Relaxed structures: Fm-3m ScAs(100) on Fm-3m VN(100)

5 cells of ScAs(100) on 9 of VN(100), with [031] along [011]; the film is strained by +0.5% and +0.5% in the plane and +0.0% along its normal. The learned potential PET-MAD placed the film on the substrate, for up to three pairs of terminations. DFT then relaxed up to 6 Å on each side of the interface, with the rest of the substrate held and the rest of the film rigid, and the same atoms of each slab alone.

The interface (25 As, 54 N, 25 Sc and 54 V atoms), relaxed in r2SCAN+rVV10:
158
Lattice="8.6962 0 0 0 8.6962 0 0 0 38.4" pbc="T T F"
N 0.005 0.003 7.258
N 2.903 0.003 7.258
N 5.802 0.003 7.258
N 0.005 2.902 7.258
N 2.903 2.902 7.258
N 5.802 2.902 7.258
N 0.005 5.801 7.258
N 2.903 5.801 7.258
N 5.802 5.801 7.258
V 1.45 1.45 7.507
V 4.349 1.45 7.507
V 7.247 1.45 7.507
V 1.45 4.349 7.507
V 4.349 4.349 7.507
V 7.247 4.349 7.507
V 1.45 7.248 7.507
V 4.349 7.248 7.507
V 7.247 7.248 7.507
V 0.002 2.895 9.308
V 2.901 2.895 9.308
V 5.8 2.895 9.308
V 0.002 5.794 9.308
V 2.901 5.794 9.308
V 5.8 5.794 9.308
V 0.002 8.693 9.308
V 2.901 8.693 9.308
V 5.8 8.693 9.308
N 1.453 1.447 9.419
N 4.352 1.447 9.419
N 7.251 1.447 9.419
N 1.453 4.346 9.419
N 4.352 4.346 9.419
N 7.251 4.346 9.419
N 1.453 7.245 9.419
N 4.352 7.245 9.419
N 7.251 7.245 9.419
N 0 0 11.454
N 2.899 0 11.454
N 5.798 0 11.454
V 1.449 1.449 11.454
V 4.348 1.449 11.454
V 7.247 1.449 11.454
N 0 2.899 11.454
N 2.899 2.899 11.454
N 5.798 2.899 11.454
V 1.449 4.348 11.454
V 4.348 4.348 11.454
V 7.247 4.348 11.454
N 0 5.798 11.454
N 2.899 5.798 11.454
N 5.798 5.798 11.454
V 1.449 7.247 11.454
V 4.348 7.247 11.454
V 7.247 7.247 11.454
V 5.964 0.009 13.448
N 1.446 1.315 13.431
N 7.251 1.577 13.438
V 0.216 2.907 13.445
V 2.707 2.887 13.427
N 4.21 4.351 13.407
V 8.621 5.735 13.435
N 1.321 7.276 13.444
V 2.924 8.501 13.43
N 4.361 1.453 13.466
V 5.776 3.07 13.458
N 7.309 4.298 13.549
N 1.478 4.44 13.537
V 5.772 5.61 13.472
V 2.868 6.01 13.456
N 7.189 7.133 13.457
N 4.45 7.227 13.527
V 8.464 8.675 13.458
N 0.023 0.004 15.41
V 1.482 1.553 15.431
V 4.443 4.307 15.386
N 2.925 0.036 15.496
V 7.188 1.406 15.451
N 2.933 2.907 15.496
N 5.834 2.898 15.529
N 8.674 2.899 15.501
N 0.062 5.826 15.535
N 2.922 5.766 15.493
N 5.815 5.782 15.535
V 7.275 7.209 15.538
V 1.591 7.261 15.459
N 5.794 8.656 15.505
V 4.378 1.413 15.7
V 1.406 4.334 15.707
V 4.339 7.266 15.706
V 7.329 4.413 15.767
V 0.026 0.037 17.252
N 1.468 1.39 17.445
N 4.297 4.31 17.406
V 2.992 6.031 17.409
V 5.801 0.158 17.515
N 7.37 1.438 17.463
V 5.805 2.62 17.472
V 0.195 2.957 17.509
V 2.661 2.988 17.453
V 5.677 5.557 17.479
N 1.431 7.299 17.461
N 7.307 7.286 17.477
V 3.021 8.551 17.528
V 8.591 5.729 17.563
N 4.201 1.501 17.794
N 7.204 4.21 17.82
N 1.508 4.563 17.795
N 4.589 7.203 17.79
As 6.314 0.958 20.128
Sc 3.777 1.765 20.083
As 1.045 2.652 20.126
Sc 7.146 3.749 20.084
As 4.529 4.485 20.146
Sc 1.841 5.2 20.175
As 8.04 6.25 20.185
Sc 5.3 7.094 20.154
As 2.732 7.912 20.162
Sc 0.197 0.104 20.378
Sc 6.243 0.986 22.908
As 3.663 1.858 22.859
Sc 1.056 2.735 22.91
As 7.144 3.581 22.866
Sc 4.548 4.461 22.907
As 1.936 5.32 22.887
Sc 8.016 6.165 22.918
As 5.405 7.07 22.883
Sc 2.817 7.942 22.915
As 0.179 0.111 22.952
Sc 0.187 0.109 25.624
As 6.274 0.978 25.624
Sc 3.666 1.848 25.624
As 1.057 2.718 25.624
Sc 7.144 3.587 25.624
As 4.535 4.457 25.624
Sc 1.926 5.327 25.624
As 8.014 6.196 25.624
Sc 5.405 7.066 25.624
As 2.796 7.935 25.624
As 0.187 0.11 28.336
As 3.665 1.849 28.336
As 7.144 3.588 28.336
As 1.926 5.328 28.336
As 5.404 7.067 28.336
Sc 6.276 0.981 28.358
Sc 1.058 2.72 28.358
Sc 4.537 4.459 28.358
Sc 8.015 6.199 28.358
Sc 2.798 7.938 28.358
Sc 0.188 0.115 30.969
Sc 3.666 1.854 30.969
Sc 7.145 3.594 30.969
Sc 1.927 5.333 30.969
Sc 5.405 7.072 30.969
As 6.277 0.982 31.149
As 1.06 2.721 31.149
As 4.538 4.46 31.149
As 8.017 6.2 31.149
As 2.799 7.939 31.149

The strained slab of Fm-3m ScAs(100) alone (25 As and 25 Sc atoms), relaxed in r2SCAN+rVV10:
50
Lattice="8.6962 0 0 0 8.6962 0 0 0 25.6" pbc="T T F"
As 6.268 0.903 7.267
As 1.051 2.642 7.267
As 4.529 4.381 7.267
As 8.008 6.121 7.267
As 2.79 7.86 7.267
Sc 0.181 0.033 7.453
Sc 3.659 1.773 7.453
Sc 7.138 3.512 7.453
Sc 1.92 5.251 7.453
Sc 5.399 6.99 7.453
As 0.181 0.032 10.094
Sc 6.268 0.902 10.052
As 3.659 1.771 10.094
Sc 1.05 2.641 10.052
As 7.138 3.51 10.094
Sc 4.529 4.38 10.052
As 1.92 5.25 10.094
Sc 8.007 6.119 10.052
As 5.399 6.989 10.094
Sc 2.79 7.859 10.052
Sc 0.18 0.03 12.8
As 6.268 0.9 12.8
Sc 3.659 1.77 12.8
As 1.05 2.639 12.8
Sc 7.137 3.509 12.8
As 4.528 4.378 12.8
Sc 1.919 5.248 12.8
As 8.007 6.118 12.8
Sc 5.398 6.987 12.8
As 2.789 7.857 12.8
As 0.18 0.031 15.513
Sc 6.269 0.902 15.535
As 3.658 1.771 15.513
Sc 1.052 2.642 15.535
As 7.137 3.51 15.513
Sc 4.53 4.381 15.535
As 1.919 5.249 15.513
Sc 8.009 6.12 15.535
As 5.397 6.988 15.513
Sc 2.791 7.859 15.535
Sc 0.181 0.037 18.146
Sc 3.659 1.776 18.146
Sc 7.138 3.515 18.146
Sc 1.92 5.254 18.146
Sc 5.399 6.994 18.146
As 6.271 0.903 18.326
As 1.053 2.643 18.326
As 4.531 4.382 18.326
As 8.01 6.121 18.326
As 2.792 7.86 18.326
